Relaxed structures: Fm-3m CoSi2(111) on P42/mnm IrO2(110)

7 cells of CoSi2(111) on 4 of IrO2(110), with [1-21] along [001]; the film is strained by −2.8% and −3.8% in the plane and +2.9% along its normal. The learned potential PET-MAD placed the film on the substrate, for up to three pairs of terminations. DFT then relaxed up to 6 Å on each side of the interface, with the rest of the substrate held and the rest of the film rigid, and the same atoms of each slab alone.

The interface (28 Co, 32 Ir, 64 O and 56 Si atoms), relaxed in r2SCAN+rVV10:
180
Lattice="-6.3177 0 0 -3.1588 -12.6435 0 0 0 38.4" pbc="T T F"
O -6.318 -12.625 7.1
O -3.159 -12.625 7.1
O -6.318 -6.303 7.1
O -3.159 -6.303 7.1
Ir -7.897 -12.626 8.247
Ir -4.738 -12.626 8.247
O -7.897 -10.668 8.212
O -4.738 -10.668 8.212
O -7.897 -8.263 8.207
O -4.738 -8.263 8.207
Ir -4.738 -6.304 8.247
Ir -1.579 -6.304 8.247
O -4.738 -4.347 8.212
O -1.579 -4.347 8.212
O -4.738 -1.941 8.207
O -1.579 -1.941 8.207
Ir -6.318 -9.465 8.333
Ir -3.159 -9.465 8.333
Ir -6.318 -3.143 8.333
Ir -3.159 -3.143 8.333
O -6.318 -12.631 9.498
O -3.159 -12.631 9.498
O -6.318 -6.309 9.498
O -3.159 -6.309 9.498
O -6.318 -9.501 10.25
O -3.159 -9.501 10.25
O -6.318 -3.18 10.25
O -3.159 -3.18 10.25
O -7.898 -11.432 11.444
O -4.739 -11.432 11.444
Ir -7.897 -9.485 11.448
Ir -4.739 -9.485 11.448
O -7.897 -7.538 11.436
O -4.738 -7.538 11.436
Ir -6.317 -6.323 11.443
Ir -3.159 -6.323 11.443
O -4.739 -5.111 11.444
O -1.58 -5.111 11.444
Ir -4.739 -3.163 11.448
Ir -1.58 -3.163 11.448
O -4.738 -1.217 11.436
O -1.579 -1.217 11.436
Ir -6.317 -0.001 11.443
Ir -3.158 -0.001 11.443
O -6.318 -9.483 12.668
O -3.159 -9.483 12.668
O -6.318 -3.161 12.668
O -3.159 -3.161 12.668
O -6.318 -6.322 13.41
O -3.159 -6.322 13.41
O -3.159 0 13.41
O 0 0 13.41
Ir -4.741 -12.642 14.615
O -7.905 -10.696 14.601
O -4.74 -10.694 14.6
Ir -6.323 -9.486 14.607
Ir -3.165 -9.48 14.611
O -7.898 -8.269 14.618
O -4.745 -8.27 14.618
Ir -7.892 -6.32 14.642
Ir -4.741 -6.322 14.63
O -4.746 -4.375 14.622
O -1.582 -4.374 14.62
Ir -6.326 -3.159 14.612
Ir -3.167 -3.167 14.616
O -4.742 -1.95 14.607
O -1.59 -1.95 14.605
Ir -4.742 -0.001 14.617
O -6.321 -12.618 15.804
O -6.293 -6.306 15.822
O -0.009 -0.014 15.804
O -3.173 -6.322 15.873
O -6.322 -9.549 16.55
O -3.174 -9.486 16.561
O -3.176 -3.209 16.568
O -6.336 -3.124 16.556
Ir -7.91 -9.503 17.736
O -7.866 -7.569 17.694
O -4.747 -1.18 17.733
O -4.745 -11.463 17.816
O -7.895 -11.438 17.836
Ir -4.749 -9.534 17.76
O -1.554 -5.146 17.794
Ir -1.602 -3.201 17.753
Ir -4.751 -3.099 17.763
O -1.579 -1.244 17.816
O -4.73 -7.584 17.926
Ir -3.156 -0.026 17.898
Ir -0.001 0 17.898
Ir -6.321 -6.368 17.965
Ir -3.096 -6.383 17.977
O -4.71 -5.085 18.222
O -6.349 -9.592 18.989
O -6.349 -3.06 18.989
O -3.17 -9.386 19.124
O -3.187 -3.362 19.176
Si -3.892 -4.823 19.819
Si -9.325 -12.225 20.213
Si -3.628 -8.159 20.245
Si -6.647 -6.387 20.213
Si -3.023 -0.553 20.19
Si -6.425 -9.859 20.619
Si -6.417 -2.885 20.628
Co -2.549 -6.35 20.731
Co -8.77 -10.164 21.045
Co -2.422 -2.564 21.055
Co -4.994 -11.578 21.218
Co -4.98 -1.182 21.247
Co -5.577 -7.939 21.535
Co -5.565 -4.837 21.484
Si -7.808 -8.154 21.689
Si -1.502 -4.581 21.679
Si -7.316 -11.79 21.872
Si -1 -0.966 21.886
Si -4.345 -9.73 22.118
Si -4.31 -3.066 22.09
Si -4.197 -6.373 22.205
Si -8.437 -10.025 23.374
Si -2.093 -6.366 23.356
Si -2.12 -2.738 23.361
Si -5.191 -11.784 23.485
Si -5.196 -0.987 23.493
Si -5.141 -8.146 23.74
Si -5.143 -4.611 23.715
Co -7.318 -8.164 24.003
Co -7.311 -4.585 24.027
Co -7.307 -11.773 24.194
Co -0.993 -0.986 24.211
Co -4.134 -9.998 24.35
Co -4.056 -6.374 24.43
Co -4.137 -2.759 24.351
Si -3.075 -11.825 25.136
Si -6.272 -9.983 25.126
Si -6.268 -6.374 25.139
Si -6.271 -2.776 25.129
Si -3.079 -0.934 25.135
Si -3.001 -8.212 25.159
Si -3.005 -4.536 25.16
Si -7.294 -11.8 26.609
Si -4.135 -9.994 26.609
Si -7.294 -8.187 26.609
Si -4.135 -6.381 26.609
Si -7.294 -4.575 26.609
Si -4.135 -2.769 26.609
Si -0.976 -0.963 26.609
Co -3.075 -11.8 27.453
Co -6.233 -9.993 27.453
Co -3.075 -8.187 27.453
Co -6.233 -6.381 27.453
Co -3.075 -4.575 27.453
Co -6.233 -2.769 27.453
Co -3.075 -0.962 27.453
Si -5.171 -11.8 28.291
Si -8.33 -9.993 28.291
Si -5.171 -8.187 28.291
Si -2.012 -6.381 28.291
Si -5.171 -4.575 28.291
Si -2.012 -2.769 28.291
Si -5.171 -0.962 28.291
Si -3.074 -11.802 29.751
Si -6.232 -9.995 29.751
Si -3.074 -8.189 29.751
Si -6.232 -6.383 29.751
Si -3.074 -4.577 29.751
Si -6.232 -2.77 29.751
Si -3.074 -0.964 29.751
Co -5.173 -11.803 30.61
Co -8.332 -9.997 30.61
Co -5.173 -8.19 30.61
Co -2.014 -6.384 30.61
Co -5.173 -4.578 30.61
Co -2.014 -2.772 30.61
Co -5.173 -0.966 30.61
Si -7.271 -11.8 31.287
Si -4.112 -9.994 31.287
Si -7.271 -8.187 31.287
Si -4.112 -6.381 31.287
Si -7.271 -4.575 31.287
Si -4.112 -2.769 31.287
Si -0.954 -0.963 31.287

The strained slab of Fm-3m CoSi2(111) alone (28 Co and 56 Si atoms), relaxed in r2SCAN+rVV10:
84
Lattice="-6.3177 0 0 -3.1588 -12.6435 0 0 0 24" pbc="T T F"
Si -3.185 -11.805 6.478
Si -6.344 -9.999 6.478
Si -3.185 -8.193 6.478
Si -6.344 -6.386 6.478
Si -3.185 -4.58 6.478
Si -6.344 -2.774 6.478
Si -3.185 -0.968 6.478
Co -5.284 -11.807 7.229
Co -8.443 -10.001 7.229
Co -5.284 -8.195 7.229
Co -2.125 -6.388 7.229
Co -5.284 -4.582 7.23
Co -2.125 -2.776 7.229
Co -5.284 -0.97 7.229
Si -7.384 -11.807 8.103
Si -4.226 -10.001 8.103
Si -7.384 -8.195 8.103
Si -4.226 -6.389 8.103
Si -7.384 -4.583 8.103
Si -4.226 -2.776 8.103
Si -1.067 -0.97 8.103
Si -5.287 -11.803 9.551
Si -8.446 -9.996 9.551
Si -5.287 -8.19 9.551
Si -2.128 -6.384 9.551
Si -5.287 -4.578 9.551
Si -2.128 -2.772 9.551
Si -5.287 -0.965 9.551
Co -7.381 -11.803 10.409
Co -4.222 -9.997 10.409
Co -7.381 -8.191 10.409
Co -4.222 -6.385 10.409
Co -7.381 -4.579 10.409
Co -4.222 -2.772 10.409
Co -1.063 -0.966 10.409
Si -3.157 -11.803 11.266
Si -6.316 -9.997 11.266
Si -3.157 -8.191 11.266
Si -6.316 -6.384 11.266
Si -3.157 -4.578 11.266
Si -6.316 -2.772 11.266
Si -3.157 -0.966 11.266
Si -7.383 -11.796 12.728
Si -4.224 -9.99 12.728
Si -7.383 -8.184 12.728
Si -4.224 -6.377 12.728
Si -7.383 -4.571 12.728
Si -4.224 -2.765 12.728
Si -1.065 -0.959 12.728
Co -3.163 -11.796 13.572
Co -6.322 -9.99 13.572
Co -3.163 -8.184 13.572
Co -6.322 -6.377 13.572
Co -3.163 -4.571 13.572
Co -6.322 -2.765 13.572
Co -3.163 -0.959 13.572
Si -5.259 -11.796 14.411
Si -8.418 -9.99 14.411
Si -5.259 -8.184 14.411
Si -2.101 -6.377 14.411
Si -5.259 -4.571 14.411
Si -2.101 -2.765 14.411
Si -5.259 -0.959 14.411
Si -3.162 -11.798 15.87
Si -6.321 -9.992 15.87
Si -3.162 -8.185 15.87
Si -6.321 -6.379 15.87
Si -3.162 -4.573 15.87
Si -6.321 -2.767 15.87
Si -3.162 -0.961 15.87
Co -5.261 -11.799 16.729
Co -8.42 -9.993 16.729
Co -5.261 -8.187 16.729
Co -2.103 -6.38 16.729
Co -5.261 -4.574 16.729
Co -2.103 -2.768 16.729
Co -5.261 -0.962 16.729
Si -7.36 -11.796 17.407
Si -4.201 -9.99 17.407
Si -7.36 -8.184 17.407
Si -4.201 -6.378 17.407
Si -7.36 -4.571 17.407
Si -4.201 -2.765 17.407
Si -1.042 -0.959 17.407
